Relaxed surfaces of Pt2Cu2Be (I4/mmm)

Miller indices refer to the conventional cell with roughly a = 2.8 Å, c = 16.1 Å. A slab's termination, or an adsorbate's site, needn't be the most stable one. Unless it was free, the lattice is the bulk crystal's, which may come from another functional.

A (105) slab (5 Be, 10 Cu and 10 Pt atoms), relaxed in r2SCAN:
25
Lattice="2.7836 0 0 -1.3918 10.4964 0 0 0 22.751" pbc="T T F"
Pt 0 6.871 7.116
Cu 1.392 9.108 7.103
Cu 1.392 0.739 7.222
Pt 0 3.049 7.401
Be 1.392 4.969 7.375
Cu 0 9.464 9.124
Cu 1.392 7.456 9.202
Be 1.392 3.205 9.341
Pt 0 5.197 9.337
Pt 0 1.176 9.433
Cu 0 7.509 11.187
Pt 0 3.29 11.342
Be 1.392 1.269 11.375
Pt 1.392 9.744 11.409
Cu 1.392 5.526 11.564
Pt 0 1.362 13.318
Pt 1.392 7.838 13.414
Be 0 9.829 13.41
Cu 0 5.578 13.549
Cu 1.392 3.57 13.627
Be 0 8.065 15.376
Pt 1.392 9.986 15.35
Cu 1.392 1.799 15.529
Cu 0 3.927 15.648
Pt 1.392 6.163 15.635

A (105) slab with H added as an adsorbate (15 Be, 30 Cu, 1 H and 30 Pt atoms), relaxed in r2SCAN with the first 45 atoms held:
76
Lattice="8.3508 0 0 -1.3918 10.4964 0 0 0 22.751" pbc="T T F"
Pt 0 6.871 5.866
Pt 2.784 6.871 5.866
Pt 5.567 6.871 5.866
Cu 1.392 9.108 5.853
Cu 4.175 9.108 5.853
Cu 6.959 9.108 5.853
Cu 1.392 0.739 5.972
Cu 4.175 0.739 5.972
Cu 6.959 0.739 5.972
Be 1.392 4.969 6.125
Be 4.175 4.969 6.125
Be 6.959 4.969 6.125
Pt 0 3.049 6.151
Pt 2.784 3.049 6.151
Pt 5.567 3.049 6.151
Cu 0 9.464 7.874
Cu 2.784 9.464 7.874
Cu 5.567 9.464 7.874
Cu 1.392 7.456 7.952
Cu 4.175 7.456 7.952
Cu 6.959 7.456 7.952
Be 1.392 3.205 8.091
Be 4.175 3.205 8.091
Be 6.959 3.205 8.091
Pt 0 5.197 8.087
Pt 2.784 5.197 8.087
Pt 5.567 5.197 8.087
Pt 0 1.176 8.183
Pt 2.784 1.176 8.183
Pt 5.567 1.176 8.183
Cu 0 7.509 9.937
Cu 2.784 7.509 9.937
Cu 5.567 7.509 9.937
Be 1.392 1.269 10.125
Be 4.175 1.269 10.125
Be 6.959 1.269 10.125
Pt 0 3.29 10.092
Pt 2.784 3.29 10.092
Pt 5.567 3.29 10.092
Pt 1.392 9.744 10.159
Pt 4.175 9.744 10.159
Pt 6.959 9.744 10.159
Cu 1.392 5.526 10.314
Cu 4.175 5.526 10.314
Cu 6.959 5.526 10.314
Pt 0.002 1.361 12.071
Pt 2.786 1.356 12.067
Pt 5.57 1.359 12.07
Pt 6.961 7.834 12.148
Pt 1.391 7.821 12.166
Pt 4.18 7.821 12.166
Be 0.001 9.819 12.15
Be 2.788 9.816 12.153
Be 5.57 9.82 12.151
Cu 0.025 5.574 12.298
Cu 2.785 5.592 12.33
Cu 5.544 5.575 12.298
Cu 1.404 3.564 12.372
Cu 4.167 3.564 12.371
Cu 6.96 3.572 12.365
Be -0.008 8.04 14.11
Be 2.789 8.018 14.096
Be 5.586 8.042 14.111
Pt 1.397 9.959 14.089
Pt 4.182 9.962 14.09
Pt 6.965 9.972 14.095
Cu 1.404 1.775 14.271
Cu 4.177 1.772 14.269
Cu 6.96 1.774 14.273
Pt 6.962 6.136 14.341
Cu -0.012 3.893 14.382
Cu 2.789 3.891 14.403
Cu 5.584 3.893 14.382
Pt 1.368 6.135 14.468
Pt 4.207 6.136 14.47
H 2.786 5.75 15.459

A (105) slab with H added as an adsorbate (15 Be, 30 Cu, 1 H and 30 Pt atoms), relaxed in r2SCAN with the first 45 atoms held:
76
Lattice="8.3508 0 0 -1.3918 10.4964 0 0 0 22.751" pbc="T T F"
Pt 0 6.871 5.866
Pt 2.784 6.871 5.866
Pt 5.567 6.871 5.866
Cu 1.392 9.108 5.853
Cu 4.175 9.108 5.853
Cu 6.959 9.108 5.853
Cu 1.392 0.739 5.972
Cu 4.175 0.739 5.972
Cu 6.959 0.739 5.972
Be 1.392 4.969 6.125
Be 4.175 4.969 6.125
Be 6.959 4.969 6.125
Pt 0 3.049 6.151
Pt 2.784 3.049 6.151
Pt 5.567 3.049 6.151
Cu 0 9.464 7.874
Cu 2.784 9.464 7.874
Cu 5.567 9.464 7.874
Cu 1.392 7.456 7.952
Cu 4.175 7.456 7.952
Cu 6.959 7.456 7.952
Be 1.392 3.205 8.091
Be 4.175 3.205 8.091
Be 6.959 3.205 8.091
Pt 0 5.197 8.087
Pt 2.784 5.197 8.087
Pt 5.567 5.197 8.087
Pt 0 1.176 8.183
Pt 2.784 1.176 8.183
Pt 5.567 1.176 8.183
Cu 0 7.509 9.937
Cu 2.784 7.509 9.937
Cu 5.567 7.509 9.937
Be 1.392 1.269 10.125
Be 4.175 1.269 10.125
Be 6.959 1.269 10.125
Pt 0 3.29 10.092
Pt 2.784 3.29 10.092
Pt 5.567 3.29 10.092
Pt 1.392 9.744 10.159
Pt 4.175 9.744 10.159
Pt 6.959 9.744 10.159
Cu 1.392 5.526 10.314
Cu 4.175 5.526 10.314
Cu 6.959 5.526 10.314
Pt 0.002 1.355 12.07
Pt 2.784 1.356 12.066
Pt 5.568 1.36 12.065
Be 2.785 9.815 12.149
Pt 1.395 7.815 12.191
Pt 4.179 7.826 12.161
Pt 6.961 7.828 12.162
Be 0.006 9.812 12.153
Be 5.566 9.818 12.152
Cu -0.001 5.573 12.282
Cu 2.787 5.572 12.281
Cu 5.57 5.56 12.289
Cu 1.393 3.557 12.381
Cu 4.166 3.562 12.39
Cu 6.972 3.562 12.389
Be 0.004 8.035 14.117
Be 2.793 8.036 14.116
Be 5.569 8.051 14.126
Pt 1.4 9.971 14.095
Pt 4.18 9.975 14.093
Pt 6.962 9.963 14.096
Cu 1.397 1.758 14.264
Cu 4.177 1.778 14.279
Cu 6.964 1.778 14.277
Cu -0.023 3.896 14.432
Cu 2.813 3.896 14.432
Cu 5.571 3.898 14.401
Pt 1.396 6.109 14.39
Pt 4.193 6.149 14.373
Pt 6.95 6.151 14.376
H 1.397 4.861 15.496

A (105) slab with H added as an adsorbate (15 Be, 30 Cu, 1 H and 30 Pt atoms), relaxed in r2SCAN with the first 45 atoms held:
76
Lattice="8.3508 0 0 -1.3918 10.4964 0 0 0 22.751" pbc="T T F"
Pt 0 6.871 5.866
Pt 2.784 6.871 5.866
Pt 5.567 6.871 5.866
Cu 1.392 9.108 5.853
Cu 4.175 9.108 5.853
Cu 6.959 9.108 5.853
Cu 1.392 0.739 5.972
Cu 4.175 0.739 5.972
Cu 6.959 0.739 5.972
Be 1.392 4.969 6.125
Be 4.175 4.969 6.125
Be 6.959 4.969 6.125
Pt 0 3.049 6.151
Pt 2.784 3.049 6.151
Pt 5.567 3.049 6.151
Cu 0 9.464 7.874
Cu 2.784 9.464 7.874
Cu 5.567 9.464 7.874
Cu 1.392 7.456 7.952
Cu 4.175 7.456 7.952
Cu 6.959 7.456 7.952
Be 1.392 3.205 8.091
Be 4.175 3.205 8.091
Be 6.959 3.205 8.091
Pt 0 5.197 8.087
Pt 2.784 5.197 8.087
Pt 5.567 5.197 8.087
Pt 0 1.176 8.183
Pt 2.784 1.176 8.183
Pt 5.567 1.176 8.183
Cu 0 7.509 9.937
Cu 2.784 7.509 9.937
Cu 5.567 7.509 9.937
Be 1.392 1.269 10.125
Be 4.175 1.269 10.125
Be 6.959 1.269 10.125
Pt 0 3.29 10.092
Pt 2.784 3.29 10.092
Pt 5.567 3.29 10.092
Pt 1.392 9.744 10.159
Pt 4.175 9.744 10.159
Pt 6.959 9.744 10.159
Cu 1.392 5.526 10.314
Cu 4.175 5.526 10.314
Cu 6.959 5.526 10.314
Pt 2.786 1.307 12.089
Pt 0.002 1.366 12.071
Pt 5.569 1.361 12.067
Pt 6.967 7.849 12.177
Pt 1.394 7.85 12.17
Pt 4.174 7.85 12.179
Be -0.005 9.834 12.153
Be 2.792 9.831 12.153
Be 5.572 9.831 12.165
Cu -0.002 5.58 12.284
Cu 2.793 5.585 12.285
Cu 5.563 5.589 12.295
Cu 1.41 3.561 12.377
Cu 4.167 3.558 12.37
Cu 6.952 3.574 12.369
Be 5.576 8.07 14.123
Pt 4.186 9.998 14.103
Pt 6.96 10.003 14.104
Be 0.048 8.092 14.155
Be 2.742 8.09 14.155
Pt 1.397 10.027 14.201
Cu 1.384 1.82 14.281
Cu 4.201 1.817 14.282
Cu 6.955 1.814 14.277
Cu -0.016 3.926 14.386
Cu 2.805 3.927 14.399
Cu 5.569 3.948 14.389
Pt 1.396 6.128 14.357
Pt 4.173 6.18 14.386
Pt 6.971 6.178 14.381
H 1.406 9.406 15.665
